Relaxed structures from a DFT study of Cu on Ge's site at the 90° Shockley partial in Ge (Fd-3m)

They can include metastable forms and reference structures, such as a clean host or a free molecule. Learned potentials proposed many of the starting structures, and made any amorphous part.

The defect in the dipole's cell (CuGe575, charge -2, net moment 1 μB), relaxed in r2SCAN:
576
Lattice="19.6782 -19.7375 0.0104 21.9969 19.7375 -0.0297 0 0 16.0607" pbc="T T T"
Ge 20.501 -16.859 0.015
Ge 22.782 -16.021 0.013
Ge 15.732 -13.577 0.009
Ge 22.694 -13.564 0.008
Ge 18.049 -12.742 0.012
Ge 24.971 -12.697 0.006
Ge 11.009 -10.312 0.015
Ge 18.021 -10.274 0.008
Ge 24.945 -10.256 0.002
Ge 20.342 -9.451 0.006
Ge 20.377 -6.988 0.007
Ge 15.731 -6.161 0.001
Ge 22.701 -6.162 0.003
Ge 29.567 -6.195 0.014
Ge 8.611 -6.148 0.008
Ge 29.635 -3.76 0.016
Ge 15.835 -3.691 0.002
Ge 22.813 -3.7 0.004
Ge 36.279 -3.747 0.007
Ge 3.825 -2.878 0.021
Ge 18.208 -2.879 0.002
Ge 25.146 -2.878 -0.004
Ge 18.528 -0.426 0.009
Ge 1.128 0.412 0.032
Ge 20.865 0.416 -0.009
Ge 35.51 2.796 -0.006
Ge 7.675 2.918 -0.006
Ge 21.159 2.87 0.002
Ge 14.36 3.023 0.016
Ge 30.661 3.537 0.019
Ge 23.509 3.696 0.001
Ge 37.81 3.692 -0.011
Ge 16.663 3.77 0.003
Ge 30.66 6.049 0.012
Ge 16.721 6.208 0.006
Ge 23.614 6.16 -0.001
Ge 33.001 6.917 -0.009
Ge 19.027 7.012 -0.001
Ge 25.958 6.966 0.001
Ge 25.983 9.437 -0.003
Ge 12.159 9.469 -0.014
Ge 19.043 9.461 0.002
Ge 14.454 10.278 0.023
Ge 21.348 10.286 -0.007
Ge 28.318 10.253 0.008
Ge 21.308 12.744 -0.008
Ge 28.288 12.733 -0.006
Ge 16.7 13.549 -0.004
Ge 23.615 13.565 -0.011
Ge 23.517 16.026 -0.011
Ge 18.871 16.842 -0.011
Ge 31.842 -2.76 0.098
Ge 3.495 -0.413 0.082
Ge 7.953 0.449 0.071
Ge 14.417 12.713 0.058
Ge 13.926 0.644 0.275
Cu 32.519 -0.57 0.668
Ge 11.607 0.651 1.305
Ge 34.647 -0.496 1.817
Ge 11.045 3.004 1.841
Ge 12.197 -6.087 1.942
Ge 12.234 -3.58 1.874
Ge 24.358 0.397 1.939
Ge 8.718 7.075 1.937
Ge 17.038 -16.86 2.018
Ge 19.332 -16.02 2.022
Ge 19.233 -13.562 2.016
Ge 26.127 -13.524 1.998
Ge 14.502 -12.805 2.016
Ge 21.535 -12.735 2.013
Ge 14.502 -10.307 2.009
Ge 21.503 -10.277 2.011
Ge 28.38 -10.239 1.98
Ge 16.839 -9.467 2.018
Ge 30.693 -9.476 2.002
Ge 9.84 -9.446 2.023
Ge 23.805 -9.44 2.011
Ge 30.69 -7.055 2.005
Ge 16.876 -6.986 2.021
Ge 23.835 -6.989 2.011
Ge 9.844 -6.934 2.01
Ge 19.221 -6.171 2.016
Ge 26.144 -6.171 2.001
Ge 5.031 -3.69 2.033
Ge 19.331 -3.702 2.02
Ge 26.241 -3.719 2.007
Ge 21.681 -2.875 2.009
Ge 28.55 -2.922 2.024
Ge 35.171 -2.903 2.022
Ge 7.354 -2.828 2.042
Ge 14.679 -2.816 1.987
Ge 28.91 -0.472 1.981
Ge 21.98 -0.42 1.991
Ge 17.495 0.425 2.038
Ge 39.359 0.412 1.984
Ge 4.266 2.886 2.014
Ge 17.722 2.883 2.014
Ge 24.672 2.853 1.994
Ge 34.173 3.504 1.998
Ge 27.071 3.628 1.985
Ge 20.045 3.707 2.01
Ge 6.51 3.77 1.98
Ge 13.274 3.903 1.997
Ge 34.163 6.027 1.994
Ge 27.137 6.113 1.995
Ge 20.147 6.165 2.006
Ge 13.3 6.309 2.009
Ge 29.502 6.903 2.031
Ge 15.608 7.045 2.013
Ge 22.469 6.994 2.004
Ge 29.51 9.411 2.01
Ge 15.607 9.474 2.022
Ge 22.498 9.457 2.003
Ge 17.899 10.294 2.007
Ge 24.822 10.277 2.001
Ge 17.852 12.739 2.004
Ge 24.792 12.745 2
Ge 20.143 13.563 2
Ge 27.114 13.578 2.001
Ge 20.037 16.014 1.992
Ge 22.32 16.849 1.992
Ge 22.01 19.312 2.001
Ge 32.957 -6.192 2.082
Ge 32.893 -3.748 2.081
Ge 15.181 -0.384 2.084
Ge 4.672 0.434 2.088
Ge 31.745 2.654 2.085
Ge 7.087 -0.355 2.196
Ge 31.273 0.18 2.463
Ge 11.744 -0.357 3.608
Ge 35.809 0.356 3.833
Ge 11.131 -2.766 3.909
Ge 27.695 0.356 3.927
Ge 9.889 3.858 3.862
Ge 9.875 6.282 3.92
Ge 20.511 -16.853 4.029
Ge 22.79 -16.012 4.031
Ge 15.732 -13.585 4.019
Ge 22.691 -13.56 4.022
Ge 18.049 -12.75 4.022
Ge 24.978 -12.727 4.016
Ge 11.006 -10.315 4.026
Ge 18.023 -10.284 4.02
Ge 24.941 -10.283 4.014
Ge 20.343 -9.46 4.019
Ge 27.233 -9.461 3.997
Ge 13.333 -9.435 4.007
Ge 20.378 -6.998 4.018
Ge 27.238 -7.034 4.009
Ge 13.351 -6.929 3.985
Ge 29.546 -6.294 4.011
Ge 22.696 -6.167 4.016
Ge 8.682 -6.06 4.029
Ge 15.713 -6.132 4.026
Ge 29.566 -3.889 4.023
Ge 36.3 -3.753 4.016
Ge 22.803 -3.71 4.014
Ge 15.79 -3.649 4.034
Ge 8.67 -3.537 4.022
Ge 3.796 -2.887 4.03
Ge 18.185 -2.863 4.028
Ge 25.125 -2.888 4.007
Ge 3.476 -0.422 4.035
Ge 25.37 -0.434 3.987
Ge 38.199 -0.43 3.961
Ge 1.147 0.422 4.011
Ge 20.879 0.415 4.032
Ge 28.18 2.79 4.032
Ge 35.5 2.818 3.987
Ge 14.296 2.911 3.98
Ge 21.171 2.871 4.013
Ge 7.624 3.017 4.014
Ge 16.608 3.716 4.016
Ge 23.522 3.694 3.999
Ge 37.813 3.686 3.991
Ge 16.699 6.171 4.017
Ge 23.625 6.163 4.004
Ge 32.998 6.911 4.005
Ge 19.009 6.989 4.011
Ge 25.973 6.972 3.997
Ge 12.162 7.08 4.013
Ge 19.032 9.442 4.008
Ge 12.153 9.499 4.018
Ge 26.003 9.454 4.002
Ge 14.46 10.273 4.031
Ge 21.337 10.273 4.01
Ge 28.343 10.287 4.008
Ge 14.431 12.701 4.048
Ge 21.299 12.731 4.006
Ge 28.337 12.786 4.002
Ge 16.708 13.543 4.022
Ge 23.604 13.554 4.004
Ge 23.497 16.012 3.998
Ge 18.879 16.849 3.998
Ge 18.505 -0.409 4.085
Ge 14.038 0.447 4.063
Ge 30.63 3.526 4.105
Ge 30.651 6.047 4.069
Ge 31.792 -2.979 4.173
Ge 8.056 0.628 4.298
Ge 31.206 -0.641 4.797
Ge 10.365 0.643 5.342
Ge 28.895 -0.643 5.79
Ge 34.912 -0.443 5.949
Ge 10.926 2.985 5.869
Ge 17.021 -16.866 6.034
Ge 19.322 -16.03 6.038
Ge 19.225 -13.57 6.034
Ge 26.125 -13.509 6.038
Ge 14.551 -12.747 6.026
Ge 21.528 -12.744 6.032
Ge 14.526 -10.268 6.013
Ge 21.492 -10.287 6.03
Ge 28.387 -10.254 5.999
Ge 9.837 -9.451 6.034
Ge 23.795 -9.459 6.022
Ge 30.686 -9.453 6.035
Ge 16.858 -9.45 6.025
Ge 16.89 -6.98 6.022
Ge 23.815 -7.012 6.025
Ge 30.681 -7.032 6.041
Ge 9.843 -6.944 6.033
Ge 19.231 -6.168 6.024
Ge 26.119 -6.206 6.017
Ge 12.191 -6.094 6.008
Ge 26.177 -3.771 6.023
Ge 5.013 -3.711 6.026
Ge 19.342 -3.705 6.024
Ge 12.221 -3.59 5.984
Ge 28.476 -3.025 6.009
Ge 21.688 -2.875 6.022
Ge 35.17 -2.915 6.025
Ge 7.316 -2.825 6.018
Ge 21.988 -0.422 6.034
Ge 24.323 0.418 6.009
Ge 39.374 0.41 5.956
Ge 4.271 2.898 6.027
Ge 17.708 2.876 6.027
Ge 24.641 2.871 6.019
Ge 13.236 3.748 5.997
Ge 20.04 3.699 6.017
Ge 27.017 3.674 6.011
Ge 34.317 3.659 6.023
Ge 6.521 3.793 6.042
Ge 27.114 6.146 6.017
Ge 34.229 6.134 6.013
Ge 13.269 6.194 6.004
Ge 20.144 6.162 6.018
Ge 29.471 6.949 6.038
Ge 15.574 7.002 6.024
Ge 22.47 6.983 6.013
Ge 8.734 7.05 5.956
Ge 15.589 9.444 6.035
Ge 22.497 9.447 6.014
Ge 29.498 9.441 6.024
Ge 17.893 10.257 6.018
Ge 24.821 10.263 6.011
Ge 17.861 12.7 6.011
Ge 24.786 12.731 6.008
Ge 20.143 13.559 6.013
Ge 27.105 13.56 6.007
Ge 20.047 16.016 6.004
Ge 22.332 16.85 6.009
Ge 22.054 19.32 5.994
Ge 32.98 -6.255 6.08
Ge 32.949 -3.833 6.126
Ge 14.633 -2.815 6.067
Ge 6.808 -0.385 6.126
Ge 4.505 0.43 6.066
Ge 17.324 0.43 6.095
Ge 31.993 2.787 6.125
Ge 14.897 -0.346 6.202
Ge 32.633 0.383 6.459
Ge 10.232 -0.389 7.619
Ge 10.851 -2.803 7.915
Ge 27.919 0.342 7.867
Ge 36.039 0.371 7.937
Ge 9.891 3.843 7.911
Ge 20.508 -16.856 8.047
Ge 22.788 -16.018 8.044
Ge 15.733 -13.57 8.042
Ge 22.698 -13.559 8.039
Ge 18.051 -12.74 8.043
Ge 24.976 -12.692 8.037
Ge 11.006 -10.303 8.045
Ge 18.02 -10.272 8.039
Ge 24.95 -10.249 8.033
Ge 13.343 -9.459 8.023
Ge 20.342 -9.451 8.037
Ge 27.251 -9.429 8.008
Ge 13.376 -6.969 8
Ge 20.374 -6.988 8.038
Ge 27.272 -6.989 8.024
Ge 15.73 -6.161 8.032
Ge 22.697 -6.164 8.034
Ge 29.58 -6.186 8.046
Ge 8.611 -6.146 8.038
Ge 36.317 -3.789 8.011
Ge 8.527 -3.67 8.027
Ge 15.833 -3.69 8.033
Ge 22.802 -3.701 8.036
Ge 18.205 -2.878 8.032
Ge 25.132 -2.877 8.027
Ge 18.524 -0.425 8.04
Ge 25.504 -0.43 7.967
Ge 38.348 -0.432 7.992
Ge 20.858 0.418 8.02
Ge 28.207 2.809 7.986
Ge 35.522 2.811 8.036
Ge 7.675 2.917 8.024
Ge 21.154 2.872 8.031
Ge 14.361 3.022 8.046
Ge 23.503 3.699 8.027
Ge 37.825 3.7 8.026
Ge 16.663 3.77 8.031
Ge 30.647 6.081 8.037
Ge 16.721 6.208 8.033
Ge 23.611 6.162 8.027
Ge 9.867 6.265 7.965
Ge 32.998 6.928 8.018
Ge 12.166 7.042 8.007
Ge 19.028 7.01 8.028
Ge 25.954 6.969 8.027
Ge 25.982 9.44 8.025
Ge 12.159 9.463 8.015
Ge 19.044 9.458 8.029
Ge 14.459 10.261 8.049
Ge 21.35 10.283 8.023
Ge 28.314 10.26 8.032
Ge 21.311 12.74 8.021
Ge 28.287 12.738 8.021
Ge 16.719 13.514 8.015
Ge 23.618 13.562 8.019
Ge 23.519 16.023 8.017
Ge 18.892 16.835 8.016
Ge 29.614 -3.739 8.053
Ge 3.826 -2.88 8.051
Ge 3.508 -0.414 8.114
Ge 1.148 0.415 8.066
Ge 7.953 0.448 8.101
Ge 30.625 3.578 8.055
Ge 14.431 12.693 8.08
Ge 31.928 -2.977 8.175
Ge 13.928 0.643 8.305
Ge 32.503 -0.638 8.726
Ge 11.608 0.65 9.335
Ge 34.807 -0.63 9.781
Ge 12.234 -3.578 9.905
Ge 11.046 3.002 9.871
Ge 19.235 -13.56 10.048
Ge 26.127 -13.526 10.029
Ge 14.501 -12.802 10.048
Ge 21.537 -12.733 10.044
Ge 14.5 -10.304 10.04
Ge 21.504 -10.275 10.041
Ge 28.379 -10.245 10.012
Ge 16.838 -9.467 10.049
Ge 30.692 -9.488 10.031
Ge 23.806 -9.438 10.042
Ge 30.684 -7.07 10.04
Ge 23.835 -6.986 10.04
Ge 9.843 -6.93 10.041
Ge 19.218 -6.171 10.048
Ge 26.145 -6.166 10.033
Ge 12.197 -6.084 9.973
Ge 26.237 -3.713 10.034
Ge 35.221 -3.024 10.046
Ge 21.672 -2.875 10.041
Ge 14.679 -2.815 10.018
Ge 21.964 -0.419 10.026
Ge 28.804 -0.45 9.989
Ge 24.334 0.406 9.977
Ge 39.382 0.416 10.02
Ge 4.268 2.885 10.045
Ge 17.721 2.885 10.045
Ge 24.659 2.86 10.024
Ge 34.169 3.517 10.034
Ge 27.054 3.642 10.02
Ge 20.044 3.708 10.042
Ge 6.512 3.769 10.01
Ge 13.275 3.901 10.027
Ge 34.157 6.041 10.023
Ge 27.129 6.125 10.025
Ge 20.146 6.166 10.039
Ge 13.301 6.306 10.04
Ge 15.611 7.04 10.043
Ge 22.468 6.994 10.035
Ge 8.718 7.07 9.967
Ge 29.504 9.428 10.036
Ge 22.497 9.456 10.035
Ge 17.903 10.286 10.038
Ge 24.821 10.276 10.032
Ge 17.86 12.729 10.039
Ge 24.792 12.744 10.031
Ge 20.149 13.558 10.031
Ge 27.114 13.577 10.032
Ge 20.044 16.009 10.027
Ge 22.326 16.845 10.024
Ge 22.028 19.31 10.029
Ge 17.046 -16.858 10.053
Ge 19.339 -16.018 10.054
Ge 9.838 -9.441 10.054
Ge 16.873 -6.986 10.052
Ge 32.972 -6.275 10.126
Ge 5.031 -3.691 10.065
Ge 19.325 -3.703 10.052
Ge 28.551 -2.912 10.071
Ge 7.354 -2.829 10.073
Ge 15.181 -0.384 10.116
Ge 4.678 0.434 10.121
Ge 17.496 0.427 10.071
Ge 31.701 2.759 10.134
Ge 29.489 6.927 10.058
Ge 15.61 9.468 10.054
Ge 32.95 -3.854 10.187
Ge 7.09 -0.356 10.228
Ge 31.098 0.347 10.436
Ge 11.743 -0.357 11.639
Ge 11.13 -2.766 11.94
Ge 35.778 0.341 11.886
Ge 9.889 3.856 11.892
Ge 24.978 -12.727 12.046
Ge 24.941 -10.283 12.045
Ge 20.342 -9.461 12.049
Ge 27.232 -9.462 12.027
Ge 13.333 -9.434 12.039
Ge 20.377 -6.999 12.048
Ge 27.237 -7.034 12.039
Ge 13.35 -6.928 12.015
Ge 29.546 -6.297 12.043
Ge 22.696 -6.165 12.046
Ge 22.802 -3.707 12.042
Ge 25.124 -2.883 12.037
Ge 25.361 -0.425 12.018
Ge 38.186 -0.434 11.965
Ge 1.151 0.421 12.044
Ge 27.681 0.372 11.982
Ge 35.482 2.81 12.018
Ge 14.296 2.911 12.012
Ge 21.17 2.872 12.046
Ge 7.624 3.015 12.045
Ge 16.609 3.716 12.049
Ge 23.521 3.695 12.037
Ge 37.802 3.676 12.019
Ge 23.625 6.164 12.038
Ge 9.875 6.279 11.951
Ge 32.996 6.915 12.042
Ge 19.009 6.991 12.045
Ge 25.972 6.974 12.034
Ge 12.162 7.076 12.044
Ge 19.031 9.444 12.046
Ge 26.002 9.455 12.035
Ge 21.338 10.273 12.043
Ge 28.342 10.288 12.043
Ge 21.299 12.731 12.042
Ge 28.336 12.786 12.036
Ge 23.604 13.553 12.037
Ge 23.497 16.01 12.033
Ge 18.889 16.848 12.034
Ge 20.513 -16.854 12.061
Ge 22.791 -16.012 12.061
Ge 15.725 -13.592 12.051
Ge 22.692 -13.561 12.053
Ge 18.045 -12.755 12.053
Ge 11.005 -10.312 12.056
Ge 18.021 -10.287 12.051
Ge 8.681 -6.061 12.061
Ge 15.712 -6.132 12.057
Ge 29.575 -3.891 12.057
Ge 36.318 -3.769 12.09
Ge 15.789 -3.649 12.066
Ge 8.669 -3.538 12.054
Ge 3.796 -2.889 12.062
Ge 18.183 -2.863 12.061
Ge 3.478 -0.424 12.066
Ge 18.504 -0.408 12.12
Ge 14.037 0.448 12.094
Ge 20.878 0.416 12.071
Ge 28.171 2.81 12.061
Ge 30.637 6.082 12.094
Ge 16.699 6.171 12.051
Ge 12.154 9.494 12.051
Ge 14.466 10.255 12.069
Ge 14.442 12.677 12.108
Ge 16.715 13.53 12.056
Ge 31.807 -2.996 12.205
Ge 30.609 3.586 12.168
Ge 8.056 0.627 12.331
Ge 31.288 -0.627 12.729
Ge 10.365 0.642 13.374
Ge 28.958 -0.649 13.781
Ge 10.926 2.985 13.901
Ge 14.525 -10.273 14.043
Ge 28.386 -10.256 14.03
Ge 26.121 -6.201 14.046
Ge 12.191 -6.095 14.04
Ge 26.187 -3.764 14.045
Ge 12.22 -3.59 14.015
Ge 28.49 -3.025 14.044
Ge 7.316 -2.825 14.05
Ge 34.861 -0.448 13.986
Ge 39.343 0.404 13.985
Ge 13.235 3.749 14.029
Ge 34.223 6.116 14.044
Ge 13.269 6.195 14.037
Ge 8.733 7.049 13.985
Ge 22.47 6.983 14.047
Ge 22.497 9.447 14.047
Ge 24.821 10.263 14.045
Ge 24.786 12.731 14.041
Ge 20.139 13.562 14.047
Ge 27.106 13.559 14.041
Ge 20.044 16.019 14.048
Ge 22.33 16.851 14.042
Ge 22.034 19.319 14.015
Ge 17.013 -16.87 14.062
Ge 19.315 -16.034 14.065
Ge 19.222 -13.573 14.064
Ge 26.124 -13.511 14.068
Ge 14.544 -12.754 14.057
Ge 21.526 -12.745 14.062
Ge 21.492 -10.287 14.06
Ge 9.838 -9.453 14.067
Ge 16.857 -9.451 14.056
Ge 23.794 -9.458 14.052
Ge 30.685 -9.454 14.064
Ge 16.891 -6.98 14.052
Ge 23.818 -7.009 14.054
Ge 30.681 -7.035 14.075
Ge 9.843 -6.946 14.064
Ge 19.233 -6.167 14.055
Ge 32.973 -6.238 14.115
Ge 5.013 -3.712 14.059
Ge 19.345 -3.705 14.054
Ge 21.693 -2.874 14.054
Ge 35.136 -2.911 14.061
Ge 14.632 -2.815 14.099
Ge 22.001 -0.421 14.069
Ge 4.503 0.429 14.098
Ge 17.323 0.431 14.128
Ge 24.342 0.415 14.057
Ge 31.974 2.723 14.116
Ge 4.271 2.897 14.058
Ge 17.708 2.876 14.059
Ge 24.647 2.869 14.054
Ge 34.284 3.637 14.055
Ge 20.041 3.7 14.051
Ge 27.024 3.67 14.057
Ge 6.52 3.792 14.072
Ge 27.118 6.143 14.053
Ge 20.144 6.162 14.051
Ge 29.474 6.947 14.085
Ge 15.574 7.001 14.059
Ge 15.59 9.443 14.077
Ge 29.499 9.438 14.06
Ge 17.89 10.265 14.056
Ge 17.854 12.711 14.061
Ge 32.903 -3.816 14.21
Ge 6.806 -0.385 14.158
Ge 14.896 -0.346 14.234
Ge 32.581 0.311 14.55
Ge 10.232 -0.389 15.651
Ge 10.851 -2.804 15.946
Ge 28.004 0.318 15.905
Ge 9.891 3.845 15.942
Ge 27.244 -9.435 16.036
Ge 13.377 -6.972 16.03
Ge 25.561 -0.436 16
Ge 38.306 -0.431 16.02
Ge 35.985 0.35 16.004
Ge 28.237 2.791 16.018
Ge 9.867 6.268 15.995
Ge 12.165 7.047 16.039
Ge 13.344 -9.462 16.054
Ge 27.266 -6.998 16.052
Ge 8.527 -3.67 16.058
